KMg2Zn2Bi3 (R-3m)

KMg2Zn2Bi3 was modelled from KMg4Sb3 (R-3m; itself a constructed crystal) by replacing Sb by Bi, then replacing 50% of the Mg by Zn in an ordered pattern.

Method
The geometry is from r2SCAN (VASP, 450 eV cutoff) under symmetry constraints. Single-point runs followed with the hybrid HSE06 (VASP). Values from PBEsol (VASP) and the machine-learned potential PET-OMat-S follow a separate relaxation.

Computing times, on virtual CPUs of a shared Intel Xeon server
Method | k-points | One run
r2SCAN (VASP) | 9×9×9 | 3.6 min on 12 CPUs
PBEsol (VASP) | 9×9×9 | 3.2 min on 2 CPUs
TASK (VASP) | 9×9×9 | 8.1 min on 6 CPUs
HSE06 (VASP) | 8×8×8 | 62 min on 16 CPUs
PET-OMat-S | n/a | under 1 s on 1 CPU
One run is the wall time to compute the 8-atom cell from scratch, at fixed geometry with those k-points, plus any analysis of its bands, orbitals and charges, which differs between methods. HSE06 (VASP) takes its exact exchange from every second k-point along each axis.

Spin-orbit coupling is left out of the properties listed below, though the crystal holds Bi.

Structure
The crystal is trigonal (R-3m). Its primitive cell in POSCAR format:
KMg2Zn2Bi3
1.0
-4.6259 0 0
2.3129 -4.0061 0
2.3129 1.3354 13.016
Mg Zn K Bi
2 2 1 3
Direct
0.3976 0.1988 0.5963
0.6024 0.8012 0.4037
0.827 0.4135 0.2405
0.173 0.5865 0.7595
0 0 0
0 0.5 0.5
0.5419 0.2709 0.8128
0.4581 0.7291 0.1872

Stability
At 0 K, PET-OMat-S finds no imaginary vibration in a supercell of 32 atoms.

Properties
Method | Band gap (eV) | Formation energy (eV/atom) | Volume per atom (Å³) | Bulk modulus (GPa)
r2SCAN | 0.00 | −0.278 | 30.15 | n/a
HSE06 | 0.16 | n/a | n/a | n/a
PBEsol | 0.00 | −0.171 | 29.66 | n/a
PET-OMat-S | n/a | −0.159 | 31.41 | 23

It has no band gap in r2SCAN. TASK in the program VASP disagrees on the band gap, giving 0.45 eV.